Relaxed crystal structures

NbGa31Sb8As24 (R3m), relaxed in r2SCAN+rVV10:
{"group": "R3m", "cell": {"a": 16.341, "c": 19.979}, "sites": [["Nb", "3a", 0, 0, 0], ["Ga", "3a", 0, 0, 0.4931], ["Ga", "9b", 0.0813, 0.9187, 0.1547], ["Ga", "9b", 0.0806, 0.9194, 0.6545], ["Ga", "9b", 0.167, 0.833, 0.327], ["Ga", "9b", 0.1668, 0.8332, 0.826], ["Ga", "9b", 0.2473, 0.7527, 0.4878], ["Ga", "9b", 0.2474, 0.7526, 0.987], ["Ga", "18c", 0.0056, 0.2526, 0.4876], ["Ga", "18c", 0.0059, 0.2559, 0.987], ["Sb", "3a", 0, 0, 0.3639], ["Sb", "3a", 0, 0, 0.8654], ["Sb", "9b", 0.1672, 0.8328, 0.198], ["Sb", "9b", 0.1668, 0.8332, 0.6968], ["As", "9b", 0.0833, 0.9167, 0.5307], ["As", "9b", 0.0872, 0.9128, 0.0309], ["As", "9b", 0.2501, 0.7499, 0.3642], ["As", "9b", 0.2501, 0.7499, 0.8634], ["As", "18c", 0.0002, 0.2504, 0.8635], ["As", "18c", 0.0011, 0.2495, 0.364]]}

OsGa31Sb8As24 (Cm), relaxed in r2SCAN+rVV10:
{"group": "Cm", "cell": {"a": 16.277, "b": 16.346, "c": 11.497, "beta": 90.02}, "sites": [["Os", "2a", 0, 0, 0], ["Ga", "2a", 0.0033, 0, 0.5108], ["Ga", "2a", 0.2596, 0, 0.0095], ["Ga", "2a", 0.2604, 0, 0.5107], ["Ga", "2a", 0.5026, 0, 0.0102], ["Ga", "2a", 0.5029, 0, 0.51], ["Ga", "2a", 0.7623, 0, 0.5106], ["Ga", "2a", 0.7631, 0, 0.0091], ["Ga", "4b", 0.0113, 0.2501, 0.5099], ["Ga", "4b", 0.0121, 0.2536, 0.0109], ["Ga", "4b", 0.1308, 0.1286, 0.266], ["Ga", "4b", 0.1322, 0.1296, 0.7706], ["Ga", "4b", 0.1324, 0.3711, 0.7681], ["Ga", "4b", 0.1326, 0.3712, 0.2691], ["Ga", "4b", 0.2534, 0.2503, 0.0106], ["Ga", "4b", 0.2527, 0.2498, 0.5094], ["Ga", "4b", 0.3817, 0.1207, 0.2689], ["Ga", "4b", 0.382, 0.1205, 0.768], ["Ga", "4b", 0.3827, 0.3793, 0.7704], ["Ga", "4b", 0.3834, 0.3798, 0.2674], ["Sb", "2a", 0.1241, 0, 0.1315], ["Sb", "2a", 0.1317, 0, 0.6419], ["Sb", "2a", 0.633, 0, 0.1393], ["Sb", "2a", 0.6325, 0, 0.6388], ["Sb", "4b", 0.3821, 0.2501, 0.6397], ["Sb", "4b", 0.3828, 0.25, 0.1399], ["As", "2a", 0.3809, 0, 0.1398], ["As", "2a", 0.3818, 0, 0.6388], ["As", "2a", 0.8827, 0, 0.6409], ["As", "2a", 0.8887, 0, 0.1332], ["As", "4b", 0.0073, 0.1249, 0.3898], ["As", "4b", 0.0071, 0.1259, 0.8963], ["As", "4b", 0.0071, 0.3751, 0.3894], ["As", "4b", 0.0072, 0.3766, 0.8884], ["As", "4b", 0.1319, 0.25, 0.6397], ["As", "4b", 0.1326, 0.2507, 0.1398], ["As", "4b", 0.2561, 0.1242, 0.3885], ["As", "4b", 0.257, 0.3749, 0.8894], ["As", "4b", 0.2575, 0.1254, 0.89], ["As", "4b", 0.2579, 0.3754, 0.3892]]}

TcGa31Sb8As24 (R3m), relaxed in r2SCAN+rVV10:
{"group": "R3m", "cell": {"a": 16.294, "c": 19.959}, "sites": [["Tc", "3a", 0, 0, 0], ["Ga", "3a", 0, 0, 0.4967], ["Ga", "9b", 0.0802, 0.9198, 0.1576], ["Ga", "9b", 0.0806, 0.9194, 0.6578], ["Ga", "9b", 0.1668, 0.8332, 0.3302], ["Ga", "9b", 0.1668, 0.8332, 0.8298], ["Ga", "9b", 0.2472, 0.7528, 0.991], ["Ga", "9b", 0.2476, 0.7524, 0.4918], ["Ga", "18c", 0.0055, 0.2527, 0.4911], ["Ga", "18c", 0.0056, 0.2529, 0.9905], ["Sb", "3a", 0, 0, 0.3676], ["Sb", "3a", 0, 0, 0.8729], ["Sb", "9b", 0.1666, 0.8334, 0.2008], ["Sb", "9b", 0.1668, 0.8332, 0.7006], ["As", "9b", 0.0816, 0.9184, 0.0333], ["As", "9b", 0.0833, 0.9167, 0.5342], ["As", "9b", 0.2503, 0.7497, 0.3679], ["As", "9b", 0.25, 0.75, 0.8677], ["As", "18c", 0.0001, 0.2502, 0.8672], ["As", "18c", 0.0834, 0.4166, 0.0342]]}

ReGa31Sb8As24 (R3m), relaxed in r2SCAN:
{"group": "R3m", "cell": {"a": 16.36, "c": 20.049}, "sites": [["Re", "3a", 0, 0, 0], ["Ga", "3a", 0, 0, 0.4976], ["Ga", "9b", 0.0802, 0.9198, 0.1589], ["Ga", "9b", 0.0807, 0.9193, 0.6587], ["Ga", "9b", 0.1668, 0.8332, 0.3311], ["Ga", "9b", 0.1668, 0.8332, 0.8307], ["Ga", "9b", 0.2473, 0.7527, 0.4924], ["Ga", "9b", 0.2472, 0.7528, 0.9921], ["Ga", "18c", 0.0055, 0.2527, 0.4921], ["Ga", "18c", 0.0054, 0.2527, 0.9914], ["Sb", "3a", 0, 0, 0.3686], ["Sb", "3a", 0, 0, 0.8728], ["Sb", "9b", 0.1666, 0.8334, 0.2018], ["Sb", "9b", 0.1667, 0.8333, 0.7017], ["As", "9b", 0.0812, 0.9188, 0.0343], ["As", "9b", 0.0833, 0.9167, 0.5351], ["As", "9b", 0.2502, 0.7498, 0.3686], ["As", "9b", 0.2499, 0.7501, 0.8689], ["As", "18c", 0.0001, 0.2502, 0.8681], ["As", "18c", 0.0834, 0.4166, 0.0352]]}

AgGa31Sb8As24 (R3m), relaxed in r2SCAN:
{"group": "R3m", "cell": {"a": 16.424, "c": 19.951}, "sites": [["Ag", "3a", 0, 0, 0], ["Ga", "3a", 0, 0, 0.4922], ["Ga", "9b", 0.081, 0.919, 0.1506], ["Ga", "9b", 0.0808, 0.9192, 0.6543], ["Ga", "9b", 0.1668, 0.8332, 0.3262], ["Ga", "9b", 0.1667, 0.8333, 0.8245], ["Ga", "9b", 0.2471, 0.7529, 0.4889], ["Ga", "9b", 0.2476, 0.7524, 0.9853], ["Ga", "18c", 0.0056, 0.2523, 0.4865], ["Ga", "18c", 0.0076, 0.2561, 0.987], ["Sb", "3a", 0, 0, 0.3623], ["Sb", "3a", 0, 0, 0.8656], ["Sb", "9b", 0.167, 0.833, 0.1964], ["Sb", "9b", 0.1674, 0.8326, 0.695], ["As", "9b", 0.0831, 0.9169, 0.5301], ["As", "9b", 0.087, 0.913, 0.027], ["As", "9b", 0.2504, 0.7496, 0.364], ["As", "9b", 0.2502, 0.7498, 0.861], ["As", "18c", 0.0003, 0.251, 0.8629], ["As", "18c", 0.0015, 0.2492, 0.3627]]}

MoGa31Sb8As24 (Cm), relaxed in r2SCAN+rVV10:
{"group": "Cm", "cell": {"a": 16.281, "b": 16.406, "c": 11.504, "beta": 90.14}, "sites": [["Mo", "2a", 0, 0, 0], ["Ga", "2a", 0.0082, 0, 0.5207], ["Ga", "2a", 0.2638, 0, 0.0193], ["Ga", "2a", 0.2646, 0, 0.5204], ["Ga", "2a", 0.5069, 0, 0.0202], ["Ga", "2a", 0.5076, 0, 0.5198], ["Ga", "2a", 0.7673, 0, 0.0205], ["Ga", "2a", 0.7675, 0, 0.5216], ["Ga", "4b", 0.0161, 0.2504, 0.5195], ["Ga", "4b", 0.0168, 0.2576, 0.0215], ["Ga", "4b", 0.1351, 0.1285, 0.2753], ["Ga", "4b", 0.1373, 0.3714, 0.2795], ["Ga", "4b", 0.1376, 0.1312, 0.7782], ["Ga", "4b", 0.1378, 0.3714, 0.7781], ["Ga", "4b", 0.2572, 0.2495, 0.5183], ["Ga", "4b", 0.2582, 0.2502, 0.0206], ["Ga", "4b", 0.3858, 0.1205, 0.2786], ["Ga", "4b", 0.3866, 0.1203, 0.7778], ["Ga", "4b", 0.387, 0.379, 0.2791], ["Ga", "4b", 0.3879, 0.3778, 0.7795], ["Sb", "2a", 0.129, 0, 0.1419], ["Sb", "2a", 0.1365, 0, 0.6526], ["Sb", "2a", 0.6371, 0, 0.1497], ["Sb", "2a", 0.6375, 0, 0.6488], ["Sb", "4b", 0.3866, 0.2493, 0.6486], ["Sb", "4b", 0.3875, 0.2497, 0.1504], ["As", "2a", 0.3853, 0, 0.1494], ["As", "2a", 0.3863, 0, 0.6484], ["As", "2a", 0.8884, 0, 0.6522], ["As", "2a", 0.8898, 0, 0.1506], ["As", "4b", 0.012, 0.125, 0.4001], ["As", "4b", 0.0116, 0.3754, 0.3992], ["As", "4b", 0.0121, 0.3783, 0.8978], ["As", "4b", 0.0137, 0.135, 0.9018], ["As", "4b", 0.1375, 0.2511, 0.1501], ["As", "4b", 0.1372, 0.2509, 0.6485], ["As", "4b", 0.2602, 0.124, 0.3981], ["As", "4b", 0.2623, 0.1255, 0.8998], ["As", "4b", 0.2623, 0.3753, 0.4005], ["As", "4b", 0.2625, 0.3749, 0.9]]}

RuGa31Sb8As24 (Cm), relaxed in r2SCAN+rVV10:
{"group": "Cm", "cell": {"a": 16.263, "b": 16.354, "c": 11.489, "beta": 90.03}, "sites": [["Ru", "2a", 0, 0, 0], ["Ga", "2a", 0.0042, 0, 0.5135], ["Ga", "2a", 0.2596, 0, 0.0119], ["Ga", "2a", 0.2609, 0, 0.5131], ["Ga", "2a", 0.5033, 0, 0.0126], ["Ga", "2a", 0.5038, 0, 0.5124], ["Ga", "2a", 0.7635, 0, 0.5133], ["Ga", "2a", 0.7646, 0, 0.0117], ["Ga", "4b", 0.0122, 0.2502, 0.5123], ["Ga", "4b", 0.0129, 0.2544, 0.0131], ["Ga", "4b", 0.1313, 0.1282, 0.2675], ["Ga", "4b", 0.1327, 0.1299, 0.7733], ["Ga", "4b", 0.1335, 0.3711, 0.7704], ["Ga", "4b", 0.1336, 0.3713, 0.2715], ["Ga", "4b", 0.2543, 0.2503, 0.0131], ["Ga", "4b", 0.2536, 0.2497, 0.5113], ["Ga", "4b", 0.3823, 0.1206, 0.2712], ["Ga", "4b", 0.3828, 0.1205, 0.7702], ["Ga", "4b", 0.3842, 0.3791, 0.7733], ["Ga", "4b", 0.3845, 0.38, 0.2695], ["Sb", "2a", 0.1232, 0, 0.1324], ["Sb", "2a", 0.1325, 0, 0.6451], ["Sb", "2a", 0.6341, 0, 0.1416], ["Sb", "2a", 0.6335, 0, 0.6411], ["Sb", "4b", 0.383, 0.2501, 0.642], ["Sb", "4b", 0.3837, 0.2498, 0.1425], ["As", "2a", 0.3814, 0, 0.142], ["As", "2a", 0.3825, 0, 0.641], ["As", "2a", 0.8839, 0, 0.644], ["As", "2a", 0.8899, 0, 0.1359], ["As", "4b", 0.0082, 0.1249, 0.3924], ["As", "4b", 0.0083, 0.1273, 0.8992], ["As", "4b", 0.0079, 0.3753, 0.3917], ["As", "4b", 0.0081, 0.3769, 0.8905], ["As", "4b", 0.1329, 0.2501, 0.6419], ["As", "4b", 0.1334, 0.2508, 0.1423], ["As", "4b", 0.2565, 0.124, 0.3905], ["As", "4b", 0.2583, 0.1254, 0.8924], ["As", "4b", 0.2581, 0.3749, 0.8919], ["As", "4b", 0.259, 0.3755, 0.3915]]}

CuGa31Sb8As24 (R3m), relaxed in r2SCAN+rVV10:
{"group": "R3m", "cell": {"a": 16.306, "c": 19.862}, "sites": [["Cu", "3a", 0, 0, 0], ["Ga", "3a", 0, 0, 0.4935], ["Ga", "9b", 0.0804, 0.9196, 0.1512], ["Ga", "9b", 0.0807, 0.9193, 0.6553], ["Ga", "9b", 0.1668, 0.8332, 0.3274], ["Ga", "9b", 0.1666, 0.8334, 0.8261], ["Ga", "9b", 0.2473, 0.7527, 0.9869], ["Ga", "9b", 0.2482, 0.7518, 0.4905], ["Ga", "18c", 0.0057, 0.2527, 0.4878], ["Ga", "18c", 0.0077, 0.2532, 0.9885], ["Sb", "3a", 0, 0, 0.3637], ["Sb", "3a", 0, 0, 0.873], ["Sb", "9b", 0.1665, 0.8335, 0.1973], ["Sb", "9b", 0.1673, 0.8327, 0.6966], ["As", "9b", 0.0815, 0.9185, 0.0269], ["As", "9b", 0.0832, 0.9168, 0.5312], ["As", "9b", 0.2504, 0.7496, 0.3655], ["As", "9b", 0.2502, 0.7498, 0.8627], ["As", "18c", 0.0004, 0.2497, 0.364], ["As", "18c", 0.0002, 0.2503, 0.8644]]}

WGa31Sb8As24 (Cm), relaxed in r2SCAN+rVV10:
{"group": "Cm", "cell": {"a": 16.309, "b": 16.31, "c": 11.557, "beta": 90.3}, "sites": [["W", "2a", -0.0044, 0, 0.0183], ["Ga", "2a", 0.0079, 0, 0.5213], ["Ga", "2a", 0.2645, 0, 0.0193], ["Ga", "2a", 0.2658, 0, 0.5194], ["Ga", "2a", 0.5065, 0, 0.0201], ["Ga", "2a", 0.5073, 0, 0.5203], ["Ga", "2a", 0.7651, 0, 0.021], ["Ga", "2a", 0.7656, 0, 0.5214], ["Ga", "4b", 0.0161, 0.2505, 0.5204], ["Ga", "4b", 0.0165, 0.25, 0.0198], ["Ga", "4b", 0.1356, 0.1286, 0.2774], ["Ga", "4b", 0.1362, 0.3706, 0.2789], ["Ga", "4b", 0.1388, 0.1307, 0.7758], ["Ga", "4b", 0.1374, 0.3711, 0.7791], ["Ga", "4b", 0.2571, 0.2495, 0.5198], ["Ga", "4b", 0.2579, 0.25, 0.0206], ["Ga", "4b", 0.3865, 0.1209, 0.2778], ["Ga", "4b", 0.3871, 0.1207, 0.7786], ["Ga", "4b", 0.3854, 0.3769, 0.2841], ["Ga", "4b", 0.3875, 0.3794, 0.7789], ["Sb", "2a", 0.1314, 0, 0.1429], ["Sb", "2a", 0.1376, 0, 0.6499], ["Sb", "2a", 0.6358, 0, 0.1498], ["Sb", "2a", 0.6366, 0, 0.65], ["Sb", "4b", 0.387, 0.2499, 0.6492], ["Sb", "4b", 0.3875, 0.2506, 0.1495], ["As", "2a", 0.3857, 0, 0.149], ["As", "2a", 0.3868, 0, 0.6491], ["As", "2a", 0.887, 0, 0.6495], ["As", "2a", 0.8826, 0, 0.1602], ["As", "4b", 0.012, 0.125, 0.4007], ["As", "4b", 0.0113, 0.3752, 0.3992], ["As", "4b", 0.0122, 0.3751, 0.8993], ["As", "4b", 0.0155, 0.1242, 0.8982], ["As", "4b", 0.1371, 0.25, 0.1494], ["As", "4b", 0.1374, 0.2512, 0.6483], ["As", "4b", 0.2614, 0.1246, 0.398], ["As", "4b", 0.2624, 0.1253, 0.8992], ["As", "4b", 0.2603, 0.3745, 0.4015], ["As", "4b", 0.2626, 0.3751, 0.9]]}

TcGa31Sb8As24 (R3m), relaxed in r2SCANh:
{"group": "R3m", "cell": {"a": 16.324, "c": 19.992}, "sites": [["Tc", "3a", 0, 0, 0], ["Ga", "3a", 0, 0, 0.4971], ["Ga", "9b", 0.0802, 0.9198, 0.158], ["Ga", "9b", 0.0806, 0.9194, 0.6582], ["Ga", "9b", 0.1668, 0.8332, 0.3305], ["Ga", "9b", 0.1668, 0.8332, 0.8302], ["Ga", "9b", 0.2472, 0.7528, 0.9915], ["Ga", "9b", 0.2475, 0.7525, 0.4922], ["Ga", "18c", 0.0055, 0.2528, 0.991], ["Ga", "18c", 0.0055, 0.2527, 0.4915], ["Sb", "3a", 0, 0, 0.368], ["Sb", "3a", 0, 0, 0.8728], ["Sb", "9b", 0.1666, 0.8334, 0.2011], ["Sb", "9b", 0.1667, 0.8333, 0.7011], ["As", "9b", 0.0817, 0.9183, 0.0337], ["As", "9b", 0.0833, 0.9167, 0.5346], ["As", "9b", 0.2503, 0.7497, 0.3683], ["As", "9b", 0.25, 0.75, 0.8681], ["As", "18c", 0.0001, 0.2502, 0.8676], ["As", "18c", 0.0834, 0.4166, 0.0346]]}
